Relaxed crystal structures

P4S3 (Pnma), relaxed in r2SCAN+D4:
{"group": "Pnma", "cell": {"a": 10.884, "b": 9.829, "c": 6.441}, "sites": [["P", "4c", 0.081, 0.25, 0.1067], ["P", "4c", 0.331, 0.25, 0.6813], ["P", "8d", 0.0688, 0.6356, 0.7323], ["S", "4c", 0.5241, 0.25, 0.7047], ["S", "8d", 0.1914, 0.5862, 0.9727]]}

P4S4 (C2/c), relaxed in r2SCAN+D4:
{"group": "C2/c", "cell": {"a": 9.737, "b": 9.095, "c": 8.686, "beta": 102.97}, "sites": [["P", "8f", -0.0014, 0.201, 0.0646], ["P", "8f", 0.8482, 0.3858, 0.1283], ["S", "8f", 0.1974, 0.2939, 0.166], ["S", "4e", 0, 0.0504, 0.25], ["S", "4e", 0, 0.537, 0.25]]}

P4S5 (P1), relaxed in r2SCAN+D4:
{"group": "P1", "cell": {"a": 6.714, "b": 6.154, "c": 6.488, "alpha": 109.5, "beta": 105.16, "gamma": 75.42}, "sites": [["P", "1a", 0.084, 0.178, 0.008], ["P", "1a", 0.7944, 0.0411, -0.0259], ["P", "1a", 0.2277, 0.7905, 0.9076], ["P", "1a", 0.1305, -0.0082, 0.4342], ["S", "1a", 0.9123, 0.7226, 0.7559], ["S", "1a", 0.1804, 0.281, 0.3505], ["S", "1a", 0.8099, -0.0124, 0.2831], ["S", "1a", 0.308, 0.7178, 0.2209], ["S", "1a", 0.5169, 0.1932, 0.8627]]}

P4S3Br2 (R3m), relaxed in r2SCAN+D4:
{"group": "R3m", "cell": {"a": 9.364, "c": 11.009}, "sites": [["P", "9b", -0.0807, 0.0807, 0], ["S", "9b", -0.1173, 0.1173, 0.189], ["P", "3a", 0, 0, 0.2565], ["Br", "3a", 0, 0, 0.4547], ["Br", "3a", 0, 0, 0.7618]]}

P4S3I2 (Cm), relaxed in r2SCAN+D4:
{"group": "Cm", "cell": {"a": 11.121, "b": 7.684, "c": 6.471, "beta": 100.91}, "sites": [["P", "2a", 0, 0, 0], ["P", "2a", 0.2902, 0, 0.0715], ["P", "4b", 0.0645, 0.1479, 0.7393], ["S", "2a", 0.1513, 0, 0.2486], ["S", "4b", 0.2471, 0.2111, 0.8694], ["I", "2a", 0.5214, 0, 0.2504], ["I", "2a", 0.7856, 0, 0.4225]]}

P4S3I2 (R3m), relaxed in r2SCAN+D4:
{"group": "R3m", "cell": {"a": 9.221, "c": 11.624}, "sites": [["P", "9b", -0.0821, 0.0821, 0], ["S", "9b", -0.119, 0.119, 0.1753], ["P", "3a", 0, 0, 0.2455], ["I", "3a", 0, 0, 0.4579], ["I", "3a", 0, 0, 0.7326]]}

P4S3Br2 (P21/m), relaxed in r2SCAN+D4:
{"group": "P2_1/m", "cell": {"a": 6.595, "b": 9.287, "c": 8.227, "beta": 95.49}, "sites": [["P", "2e", 0.4287, 0.25, 0.1], ["P", "2e", 0.4925, 0.25, 0.7299], ["P", "4f", 0.1785, 0.1278, 0.9505], ["S", "2e", 0.6746, 0.25, 0.9453], ["S", "4f", 0.3089, 0.0727, 0.7261], ["Br", "2e", 0.6921, 0.25, 0.5337], ["Br", "2e", 0.0412, 0.25, 0.2553]]}

P4S3Br2 (Pmn21), relaxed in r2SCAN+D4:
{"group": "Pmn2_1", "cell": {"a": 8.902, "b": 6.638, "c": 8.431}, "sites": [["P", "2a", 0, 0.3965, 0.081], ["P", "2a", 0, 0.4292, 0.7133], ["P", "4b", 0.1275, 0.1386, 0.9667], ["S", "2a", 0, 0.6275, 0.8985], ["S", "4b", 0.1851, 0.25, 0.7311], ["Br", "2a", 0, 0.6004, 0.4941], ["Br", "2a", 0, 1.0393, 0.2783]]}

P4S3Cl2 (P21/m), relaxed in r2SCAN+D4:
{"group": "P2_1/m", "cell": {"a": 6.695, "b": 9.297, "c": 7.815, "beta": 91.73}, "sites": [["P", "2e", 0.4107, 0.25, 0.1047], ["P", "2e", 0.5182, 0.25, 0.7213], ["P", "4f", 0.1821, 0.128, 0.9418], ["S", "2e", 0.6742, 0.25, 0.9485], ["S", "4f", 0.3398, 0.0729, 0.7096], ["Cl", "2e", 0.7163, 0.25, 0.5348], ["Cl", "2e", 0.0337, 0.25, 0.2354]]}

P4S3Br2 (C2), relaxed in r2SCAN+D4:
{"group": "C2", "cell": {"a": 13.276, "b": 6, "c": 6.926, "beta": 108.16}, "sites": [["P", "4c", 0.8455, 0.89, 0.8692], ["P", "4c", 0.9171, 0.1193, 1.1283], ["S", "4c", -0.0367, -0.115, 0.722], ["S", "2a", 0, 0.342, 0], ["Br", "4c", 0.7244, 0.1314, 0.6765]]}

P4S3Br2 (Cm), relaxed in r2SCAN+D4:
{"group": "Cm", "cell": {"a": 7.04, "b": 16.289, "c": 6.213, "beta": 128.22}, "sites": [["P", "2a", 0.25, 0, 0.172], ["P", "2a", 1.0545, 0, 0.5539], ["P", "4b", -0.0248, 0.1008, -0.0292], ["S", "4b", 0.879, 0.1025, 0.5722], ["S", "2a", 0.384, 0, 0.9478], ["Br", "4b", 0.2404, 0.205, 0.1827]]}
